Relaxed structures: amorphous Al35Y33Si32 oxide

A learned potential made each cell by melting and quenching, and DFT then relaxed it at 0 K.

A cell of the glass, with its volume free (Al13O63Si12Y13), relaxed in r2SCAN+rVV10:
101
Lattice="10.8674 0 0 0 10.8674 0 0 0 10.8674" pbc="T T T"
O 5.279 3.679 0.029
Y 2.408 7.182 0.019
O 4.627 10.207 0.027
Y 2.536 0.21 0.098
Y 7.108 2.587 0.082
O 8.763 6.442 0.134
O 0.159 4.058 0.172
O 2.769 5.115 0.531
Si 10.144 7.258 0.561
O 0.289 0.47 0.674
O 1.981 9.093 0.931
Si 1.588 4.068 0.97
O 2.359 2.627 1.114
O 9.908 8.651 1.381
O 8.161 3.812 1.493
Al 7.979 5.491 1.532
O 6.302 5.899 1.476
Al 5.491 7.408 1.463
O 0.56 6.797 1.576
O 6.405 1.412 1.833
Y 4.573 4.567 1.896
O 6.447 8.735 2.052
O 3.139 0.454 2.25
Si 10.625 0.594 2.206
Al 0.8 8.748 2.154
O 9.006 0.519 2.292
O 4.026 6.955 2.335
Y 5.163 10.572 2.331
O 1.357 4.534 2.535
Al 2.277 1.863 2.734
O 8.683 6.654 2.703
O 0.489 1.83 2.973
Y 8.394 9.148 3.023
Al 7.656 1.354 3.052
O 0.228 10.14 3.09
Al 1.254 6.183 3.319
O 1.486 7.98 3.643
O 5.222 4.538 3.97
O 7.075 10.713 3.956
O 7.964 2.628 4.156
O 2.708 2.696 4.178
O 10.645 5.659 4.229
Si 9.195 6.35 4.215
Y 3.931 7.65 4.392
O 4.668 9.735 4.473
Y 0.679 3.577 4.641
O 2.456 5.785 4.631
O 9.362 7.886 4.855
O 8.082 5.585 5.009
O 5.688 1.672 5.091
Al 6.367 5.299 5.065
Al 5.837 10.75 5.32
Y 0.688 9.478 5.359
Si 7.096 2.496 5.496
O 5.718 6.906 5.471
O 9.867 10.78 5.472
Y 4.21 3.289 5.64
O 10.3 2.521 5.887
O 6.548 3.87 6.125
Si 9.587 1.208 6.401
Al 2.553 5.855 6.402
O 7.91 1.477 6.499
O 2.678 7.706 6.509
Al 9.055 7.995 6.661
O 7.66 9.051 6.732
O 1.987 10.563 6.667
O 1.3 4.671 6.755
O 4.062 5.115 6.826
O 5.66 0.018 7.098
O 2.016 2.248 7.118
O 10.658 8.45 7.175
Y 6.251 7.507 7.536
O 4.851 2.64 7.745
Si 2.171 0.767 7.828
O 8.51 6.841 7.875
O 9.761 0.801 7.961
Si 1.413 3.56 7.965
Si 2.918 8.047 8.101
Si 5.131 1.135 8.205
Y 7.796 10.564 8.315
O 4.385 8.729 8.425
O 10.793 3.341 8.537
O 3.611 0.613 8.67
O 2.945 6.575 8.78
Al 0.067 8.69 8.893
Y 4.452 4.553 9.024
O 6.344 5.89 8.991
O 1.854 8.911 8.961
O 2.425 3.813 9.143
O 1.222 0.733 9.161
O 6.329 1.09 9.309
Al 8.073 5.873 9.271
O 6.658 8.978 9.425
O 8.616 4.255 9.595
O 9.766 9.804 9.561
Al 10.41 0.589 9.735
Si 9.979 3.443 9.921
Si 5.143 9.014 9.937
O 0.103 7.33 10.031
O 9.401 1.961 10.308
O 4.712 7.668 10.76

A cell of the glass, with its volume free (Al14O63Si12Y12), relaxed in r2SCAN+rVV10:
101
Lattice="10.6621 0 0 0 10.6621 0 0 0 10.6621" pbc="T T T"
O 0.567 0.49 0.025
Al 5.866 4.698 0.13
Si 0.484 3.914 0.31
O 1.287 5.348 0.39
O 7.993 10.112 0.381
Y 3.488 2.668 0.547
O 7.538 4.325 0.584
O 9.167 6.293 0.841
Y 5.102 8.046 1.069
O 2.222 9.299 1.185
O 3.284 6.9 1.336
O 4.788 4.37 1.387
Si 1.238 10.594 1.393
Si 5.848 1.131 1.459
O 10.541 3.387 1.738
O 7.344 1.583 1.75
Al 2.257 5.579 1.838
O 7.091 7.686 1.886
O 5.665 10.232 1.92
O 10.422 10.228 2.137
O 2.07 1.115 2.161
Si 8.445 6.85 2.195
O 4.653 1.836 2.327
O 2.559 3.957 2.429
Al 2.534 8.085 2.518
Y 7.817 9.911 2.618
Y 8.412 3.252 2.693
O 9.378 7.997 2.854
O 8.207 5.584 3.214
O 4.198 8.381 3.205
O 1.686 6.597 3.258
Al 0.028 8.998 3.396
Y 4.64 3.813 3.519
O 1.744 9.254 3.61
Y 3.678 0.109 3.717
Y 1.189 2.71 3.711
O 6.671 3.099 4.003
O 8.298 0.896 4.058
O 5.731 6.297 4.07
Si 5.331 7.88 4.288
O 6.451 9.079 4.302
O 3.105 2.029 4.617
O 9.741 3.143 4.599
Al 7.343 5.897 4.775
Al 6.84 1.602 4.923
O 0.404 0.858 4.963
Al 1.386 6.269 5.024
O 10.45 8.902 5.115
O 5.195 1.048 5.225
O 1.912 4.554 5.267
Al 9.476 1.503 5.373
O 10.322 6.142 5.377
O 7.905 7.33 5.606
O 4.512 3.736 5.689
Al 1.045 10.059 5.7
O 4.747 7.963 5.768
O 2.786 10.059 5.797
O 7.456 4.718 6.049
Al 9.567 7.654 6.021
Si 4.072 2.161 6.067
O 2.173 7.291 6.241
O 7.85 1.198 6.363
Y 9.542 4.372 6.555
Al 3.388 8.618 6.656
Y 6.673 8.97 6.703
Si 2.252 4.171 6.86
O 2.509 2.542 6.982
O 9.819 2.2 7.116
O 8.855 9.181 7.132
Y 5.604 4.532 7.352
O 4.94 2.129 7.49
O 0.614 10.067 7.478
O 0.866 4.602 7.639
O 10.511 7.45 7.64
O 4.726 9.733 7.556
O 3.313 5.108 7.676
O 6.008 6.692 7.665
Si 8.347 1.576 7.959
Si 10.155 9 8.09
O 7.497 2.928 8.385
Y 1.757 6.566 8.457
O 2.93 8.465 8.538
O 6.954 0.551 8.588
Y 1.058 1.39 8.592
Al 5.932 2.093 8.939
Si 3.853 9.811 8.934
Si 6.788 6.9 9.027
O 9.388 0.936 9.08
O 8.083 5.871 9.088
O 7.183 8.444 9.066
O 3.011 0.478 9.265
O 5.247 3.733 9.488
O 10.095 8.98 9.673
Al 6.763 9.972 9.8
O 9.879 4.213 9.964
O 5.015 9.488 10.083
O 1.53 2.93 10.211
O 5.876 6.422 10.315
Si 8.673 5.168 10.438
Al 9.603 10.465 10.43
O 5.428 1.43 10.573

A cell of the glass, with its volume free (Al13O63Si12Y13), relaxed in r2SCAN+rVV10:
101
Lattice="10.9446 0 0 0 10.9446 0 0 0 10.9446" pbc="T T T"
O 7.535 5.74 0.034
O 5.083 4.968 0.219
Al 9.28 5.806 0.204
O 9.903 7.44 0.217
Si 0.461 7.952 0.325
Al 3.723 3.911 0.502
O 1.382 6.604 0.482
Al 10.517 0.84 0.683
O 10.176 2.658 0.678
O 6.758 0.358 0.843
Al 7.936 10.021 0.841
O 3.575 10.11 0.865
Y 5.835 6.856 1.118
O 3.975 2.443 1.412
O 9.468 10.609 1.495
O 1.029 8.799 1.643
O 2.682 4.708 1.705
O 0.883 0.78 1.821
O 9.519 5.027 1.792
Si 2.147 6.201 1.844
O 7.284 8.703 1.813
Al 2.806 8.997 1.915
O 3.387 7.298 2.008
Si 10.046 3.529 2.067
Y 5.904 1.88 2.268
O 8.794 2.815 2.845
O 9.56 7.89 2.842
Y 2.275 2.165 2.878
O 0.414 3.491 2.973
O 1.025 6.35 3.098
O 7.149 6.584 3.134
Si 7.927 7.997 3.121
Y 0.063 10.224 3.155
O 6.038 3.668 3.547
O 2.785 9.651 3.537
O 7.248 0.635 3.608
Si 10.68 7.167 3.784
O 4.201 1.127 3.855
O 5.35 9.667 3.973
Y 7.89 4.677 4.061
Al 8.508 1.667 4.152
Si 4.011 10.498 4.293
O 1.34 0.665 4.542
O 2.692 3.506 4.608
O 0.346 8.43 4.592
O 7.857 8.805 4.553
O 9.79 0.584 4.659
O 9.901 6.101 4.732
Al 6.807 10.291 4.73
Y 0.978 4.697 4.953
Y 4.686 3.281 5.22
O 8.118 2.848 5.347
Si 0.158 1.181 5.477
O 0.017 2.799 5.631
Y 2.276 8.425 5.691
O 2.26 6.284 5.826
O 3.648 10.249 5.861
O 7.406 5.517 6.113
O 6.685 0.096 6.28
Y 8.529 7.46 6.525
O 4.847 5.059 6.676
O 5.417 2.317 6.948
O 0.054 0.883 7.075
Y 7.507 2.151 7.24
O 0.685 4.571 7.338
Si 6.293 5.416 7.294
Al 0.021 2.851 7.428
O 1.248 9.052 7.417
Y 4.635 0.38 7.499
O 8.606 9.498 7.639
Y 2.876 5.393 7.693
O 2.899 1.837 7.798
O 9.798 6.824 7.917
O 6.336 6.977 7.862
O 3.766 7.614 7.984
O 9.375 2.896 8.226
O 5.928 9.389 8.329
O 6.676 4.416 8.514
Y 10.605 10.151 8.499
Al 0 5.737 8.569
Si 5.228 7.931 8.677
Si 7.457 9.93 8.703
O 1.535 6.624 8.839
Al 2.147 8.352 8.781
O 7.226 0.614 8.88
O 0.811 2.733 9.069
Si 2.37 2.278 9.229
O 3.226 9.778 9.177
Al 10.144 2.87 9.829
O 3.101 3.634 9.807
O 4.775 0.714 9.868
O 10.179 0.859 9.93
O 10.17 4.805 9.948
O 0.862 8.902 10.02
O 7.993 9.44 10.134
O 5.213 7.705 10.244
O 2.294 1.052 10.326
Al 6.386 1.19 10.327
Al 6.546 4.451 10.285
Si 3.453 10.833 10.382
O 6.728 2.807 10.815

A cell of the glass, with its volume free (Al13O63Si12Y13), relaxed in r2SCAN+rVV10:
101
Lattice="10.8446 0 0 0 10.8446 0 0 0 10.8446" pbc="T T T"
O 4.635 4.422 0.136
O 2.894 6.468 0.065
O 1.431 8.589 0.181
Si 8.305 10.192 0.173
O 9.007 5.867 0.525
O 2.204 0.485 0.639
Y 2.105 4.439 0.594
O 5.677 7.363 0.63
O 9.726 3.35 1.126
Al 1.899 7.331 1.375
O 5.245 10.213 1.384
Y 0.569 10.232 1.487
Si 8.849 4.717 1.628
O 8.85 10.395 1.665
O 0.903 5.889 1.816
O 7.319 4.339 1.913
O 2.037 2.788 2.155
Y 3.845 0.844 2.443
O 3.314 7.455 2.471
O 5.974 1.725 2.59
Y 5.256 8.397 2.625
O 0.846 8.154 2.7
O 3.271 4.903 2.905
Al 6.822 3.154 3.073
O 9.632 4.923 3.098
O 2.449 10.065 3.137
Al 10.676 6.498 3.16
O 9.29 7.565 3.206
Y 7.482 0.229 3.336
O 0.191 0.736 3.258
Y 10.439 2.754 3.358
Si 2.753 3.481 3.434
O 7.129 8.778 3.731
O 8.266 2.366 3.769
Si 1.796 8.801 3.89
Al 3.386 6.369 3.986
O 5.017 10.326 4.021
O 3.803 2.468 4.121
O 5.168 6.627 4.101
Si 8.23 7.78 4.347
O 1.509 3.678 4.539
O 6.07 4.089 4.45
O 7.652 6.208 4.774
O 2.524 7.721 4.841
Al 0.013 0.067 4.866
Si 6.122 5.648 4.933
O 0.581 9.278 4.913
O 9.095 0.027 4.976
O 0.055 6.276 4.955
O 3.231 5.338 5.501
Si 5.264 10.533 5.6
O 6.269 1.017 5.71
O 10.132 2.754 5.777
Y 9.441 4.885 5.793
O 8.639 8.214 5.885
O 1.374 0.628 5.996
Si 2.19 4.25 5.96
Y 5.009 2.863 6.066
O 5.905 9.256 6.32
O 3.948 0.247 6.404
Y 8.421 1.446 6.391
O 5.728 5.591 6.511
Y 0.447 7.805 6.546
O 2.937 3.049 6.757
O 7.598 3.544 6.883
O 0.916 4.47 6.962
Al 7.455 8.919 6.998
Si 2.465 10.747 7.003
O 2.198 9.204 7.345
Y 0.782 2.211 7.506
O 10.181 0.589 7.631
O 9.827 5.977 7.726
O 8.003 10.34 7.865
Al 6.034 6.299 8.03
O 1.553 6.804 8.271
O 7.035 7.757 8.313
O 10.042 8.704 8.304
O 2.298 0.696 8.426
Al 0.547 5.436 8.377
Si 7.318 3.71 8.49
Si 9.537 10.231 8.472
O 5.783 3.078 8.632
O 7.186 5.291 8.92
O 4.831 6.894 9.165
O 8.596 3.07 9.256
Y 2.724 8.228 9.319
Y 8.919 6.907 9.539
O 5.069 9.651 9.714
O 0.38 1.978 9.8
O 2.834 2.985 9.821
O 0.285 4.594 9.849
Al 2.055 1.415 10.047
Al 4.599 3.001 9.985
Al 6.109 8.236 9.952
O 9.615 10.526 10.092
Al 10.056 3.194 10.244
O 7.09 0.353 10.627
O 7.782 8.701 10.563
O 4.695 1.39 10.665
Si 5.499 0.013 10.758
Al 4.623 6.125 10.839

A cell of the glass, with its volume free (Al14O65Si13Y12), relaxed in r2SCAN+rVV10:
104
Lattice="10.9824 0 0 0 10.9824 0 0 0 10.9824" pbc="T T T"
Al 7.424 2.199 0.129
O 3.538 4.776 0.131
O 7.821 0.438 0.235
O 2.29 2.008 0.308
O 10.473 6.542 0.404
Y 1.18 5.092 0.472
O 4.914 10.575 0.829
O 6.528 4.578 0.88
Y 4.456 8.413 0.89
O 10.622 0.842 0.959
Al 4.791 4.593 1.357
Al 1.015 1.741 1.545
O 8.357 2.72 1.504
O 8.115 7.569 1.644
Y 4.082 1.091 2.008
O 0.826 3.43 2.024
Al 9.781 6.726 2.02
Al 7.819 4.232 2.159
O 2.72 8.014 2.21
Y 8.902 0.699 2.305
O 4.727 6.002 2.384
O 1.967 0.64 2.547
O 4.474 3.326 2.517
O 0.76 6.106 2.516
O 5.735 8.567 2.618
O 9.046 5.294 2.752
Si 7.306 8.399 2.823
O 6.123 1.621 2.882
O 7.859 9.91 3.126
Si 1.844 7.126 3.164
O 10.069 8.037 3.161
Si 5.618 3.022 3.744
O 6.973 3.988 3.691
O 10.789 1.165 3.896
Si 4.3 5.859 3.926
O 2.661 5.912 4.014
O 4.228 0.074 4.09
Al 1.541 0.901 4.226
Y 0.999 4.178 4.18
O 7.426 7.407 4.186
O 8.296 1.443 4.336
O 1.296 8.038 4.448
Y 6.448 0.147 4.529
O 2.365 2.418 4.584
Si 10.61 7.745 4.625
O 4.79 4.546 4.703
O 4.697 7.188 4.796
Si 9.718 1.861 4.927
O 10.011 3.442 4.951
Y 8.497 5.138 5.137
O 5.346 2.23 5.191
O 10.526 6.211 5.169
Y 3.561 9.349 5.285
Si 6.251 7.491 5.351
O 2.183 0.1 5.675
Al 3.685 1.389 5.653
O 9.808 8.662 5.714
O 5.975 9.072 5.678
O 6.656 6.207 6.236
O 9.936 1.094 6.334
O 1.372 4.515 6.549
O 4.525 10.931 6.719
O 7.457 10.911 6.695
O 7.786 3.784 6.837
Y 5.536 4.165 6.828
O 3.487 2.734 6.925
O 1.018 8.846 6.993
Si 10.409 8.709 7.229
Si 8.898 0.327 7.288
Al 5.979 10.123 7.405
Si 2.449 3.804 7.5
Y 1.51 6.63 7.508
O 3.382 8.049 7.492
O 3.382 5.119 7.943
O 9.682 10.015 7.901
O 6.033 2.299 8.082
O 10.298 7.387 8.15
Al 7.785 2.747 8.221
O 5.878 8.55 8.154
Y 2.204 10.091 8.391
O 8.738 1.291 8.573
Si 4.444 8.214 8.767
O 1.871 3.325 8.985
O 5.983 0.006 9.112
O 5.665 4.722 9.094
O 1.072 0.841 9.2
O 3.641 1.318 9.167
Si 5.26 1.477 9.241
Al 4.117 5.351 9.551
O 1.281 6.356 9.601
Si 2.19 1.882 9.697
O 3.783 9.385 9.677
O 0.784 9.165 9.754
O 7.929 3.381 9.856
O 4.42 7.014 9.874
O 7.925 6.324 10.044
Al 10.82 7.622 9.959
Al 7.051 4.912 10.134
Y 10.209 10.719 10.129
O 9.377 8.741 10.431
O 5.675 2.029 10.727
Al 7.959 7.822 10.831
Al 6.351 10.467 10.813
O 6.516 8.761 10.856

A cell of the glass, with its volume free (Al13O63Si12Y13), relaxed in r2SCAN+rVV10:
101
Lattice="10.8624 0 0 0 10.8624 0 0 0 10.8624" pbc="T T T"
Al 5.597 0.796 0.211
Al 5.02 6.214 0.262
Si 0.458 3.382 0.414
O 3.093 6.717 0.441
Al 8.195 2.995 0.551
O 6.527 2.268 0.702
O 4.944 4.474 0.73
O 0.372 0.034 0.795
Al 1.434 6.708 1.035
O 9.242 6.361 1.112
O 1.686 2.726 1.244
Al 1.497 9.62 1.24
O 9.943 3.253 1.32
O 5.226 10.512 1.455
Al 7.521 6.102 1.596
O 7.585 4.338 1.729
Al 5.928 3.454 1.944
O 5.871 6.643 1.942
O 1.039 5.401 2.111
O 1.323 8.125 2.112
O 2.618 10.521 2.304
Si 4.238 10.282 2.679
Y 0.515 1.361 2.785
O 4.548 3.192 2.997
Y 2.562 4.003 3.022
Y 9.911 4.965 2.975
O 4.087 8.673 3.128
O 6.994 2.516 3.352
O 8.256 6.525 3.448
Al 5.029 7.226 3.362
O 0.224 10.191 3.642
O 0.406 3.447 3.755
O 8.262 9.272 3.832
O 4.632 0.204 3.993
O 9.287 1.273 4.002
O 3.863 6.052 3.99
O 2.262 1.721 4.085
Y 1.972 8.818 4.089
Al 9.504 10.383 4.322
Si 7.813 7.836 4.366
Si 8.128 2.362 4.495
O 6.248 7.444 4.608
Y 5.236 2.068 4.726
O 8.772 3.845 4.874
O 2.667 4.311 5.36
Si 4.007 5.24 5.427
Si 2.253 1.055 5.533
O 5.428 4.417 5.458
O 10.731 5.867 5.592
O 2.226 10.317 5.747
O 7.292 1.786 5.763
Y 0.525 3.792 5.85
Y 7.33 5.418 5.897
O 8.425 7.607 5.889
O 1.814 7.676 5.963
O 9.769 10.211 6.074
O 0.855 1.566 6.277
O 3.551 1.686 6.316
O 4.085 6.214 6.704
Si 0.664 6.769 6.667
O 5.428 10.73 6.926
Al 9.217 8.748 6.994
Al 10.521 0.588 7.12
Si 4.36 0.879 7.538
O 10.72 7.964 7.46
Y 1.959 9.263 7.701
Y 7.178 0.77 7.835
O 9.297 1.628 7.751
O 1.352 5.815 7.843
O 6.051 7.539 7.924
O 7.385 5.033 7.956
O 10.669 3.868 8.069
Si 4.623 6.843 8.094
O 5.289 2.074 8.191
O 8.408 9.661 8.243
O 3.155 0.204 8.368
O 0.4 10.67 8.523
O 3.444 7.925 8.584
O 2.421 3.532 8.849
Si 1.135 4.51 8.812
Al 9.62 2.753 9.069
O 4.633 5.723 9.283
O 9.083 6.627 9.308
Si 7.939 5.455 9.391
Y 4.463 3.53 9.649
Y 6.871 8.63 9.625
O 6.474 10.772 9.831
O 8.595 4.049 9.948
O 0.239 2.312 10.043
Y 9.653 10.625 10.109
Y 2.109 0.978 10.155
O 8.68 1.662 10.269
O 0.735 4.774 10.413
Al 3.463 8.184 10.355
O 6.969 6.104 10.572
O 0.4 7.469 10.645
O 2.393 9.534 10.568
O 4.069 1.601 10.659
Si 9.676 7.303 10.714
O 5.133 8.021 10.7
O 8.86 8.71 10.849
